Relaxed crystal structures

TlCuO (I4/mmm), relaxed in r2SCAN+U:
{"group": "I4/mmm", "cell": {"a": 8.805, "c": 5.83}, "sites": [["Tl", "8j", 0.2134, 0.5, 0], ["Cu", "8h", 0.1473, 0.1473, 0], ["O", "8i", 0.297, 0, 0]]}

CsCuO (P-3m1), relaxed in r2SCAN+U:
{"group": "P-3m1", "cell": {"a": 9.482, "c": 5.694}, "sites": [["Cs", "1b", 0, 0, 0.5], ["Cs", "2d", "1/3", "2/3", 0.9679], ["Cs", "3f", 0.5, 0, 0.5], ["Cu", "6g", 0.2658, 0, 0], ["O", "6i", 0.1789, 0.8211, 0.1931]]}

CsCuO (I41/acd), relaxed in r2SCAN+U:
{"group": "I4_1/acd", "origin": 2, "cell": {"a": 12.874, "c": 7.042}, "sites": [["Cs", "16f", 0.6031, 0.8531, 0.125], ["Cu", "16e", 0.3634, 0, 0.25], ["O", "16f", 0.1265, 0.3765, 0.125]]}

CsCuO (Ibca), relaxed in r2SCAN+U:
{"group": "Ibca", "cell": {"a": 13.679, "b": 11.608, "c": 7.346}, "sites": [["Cs", "16f", 0.1, 0.3542, 0.6389], ["Cu", "8c", 0.3691, 0, 0.25], ["Cu", "8d", 0.25, 0.4055, 0], ["O", "16f", 0.1203, 0.4023, 0.0554]]}

TlCuO (I41/acd), relaxed in r2SCAN+U:
{"group": "I4_1/acd", "origin": 2, "cell": {"a": 11.53, "c": 6.69}, "sites": [["Tl", "16f", 0.1111, 0.3611, 0.125], ["Cu", "16e", 0.1158, 0, 0.25], ["O", "16f", 0.3922, 0.6422, 0.125]]}

CsCuO (Cmce), relaxed in r2SCAN+U:
{"group": "Cmce", "cell": {"a": 13.77, "b": 7.059, "c": 11.984}, "sites": [["Cs", "16g", 0.1503, 0.6061, 0.1447], ["Cu", "8d", 0.1292, 0, 0], ["Cu", "8f", 0, 0.1856, 0.1056], ["O", "16g", 0.133, 0.188, 0.1061]]}

CsCuO (Pnma), relaxed in r2SCAN+U:
{"group": "Pnma", "cell": {"a": 10.229, "b": 4.958, "c": 5.984}, "sites": [["Cs", "4c", 0.159, 0.25, 0.4827], ["Cu", "4a", 0, 0, 0], ["O", "4c", 0.4323, 0.25, 0.6933]]}
